Relaxed crystal structures

Ag3CuCl4 (Pmn21), relaxed in r2SCAN:
{"group": "Pmn2_1", "cell": {"a": 7.71, "b": 7.413, "c": 6.514}, "sites": [["Ag", "2a", 0, 0.159, 0], ["Ag", "4b", 0.1941, 0.2812, 0.3826], ["Cu", "2a", 0, 0.784, 0.4056], ["Cl", "2a", 0, 0.0639, 0.5777], ["Cl", "2a", 0, 0.8235, 0.0587], ["Cl", "4b", 0.2379, 0.6233, 0.5137]]}

Na3CuCl4 (Pmn21), relaxed in r2SCAN:
{"group": "Pmn2_1", "cell": {"a": 8.572, "b": 7.399, "c": 6.65}, "sites": [["Na", "2a", 0, 0.1493, 0], ["Na", "4b", 0.245, 0.3294, 0.4962], ["Cu", "2a", 0, 0.8239, 0.4961], ["Cl", "2a", 0, 0.1275, 0.5959], ["Cl", "2a", 0, 0.817, 0.1428], ["Cl", "4b", 0.2306, 0.6801, 0.5938]]}

Na3CuI4 (Pmn21), relaxed in r2SCAN:
{"group": "Pmn2_1", "cell": {"a": 9.661, "b": 8.401, "c": 7.783}, "sites": [["Na", "2a", 0, 0.1537, 0], ["Na", "4b", 0.2449, 0.3276, 0.495], ["Cu", "2a", 0, 0.825, 0.4943], ["I", "2a", 0, 0.1213, 0.6053], ["I", "2a", 0, 0.8213, 0.1568], ["I", "4b", 0.2257, 0.6791, 0.6017]]}
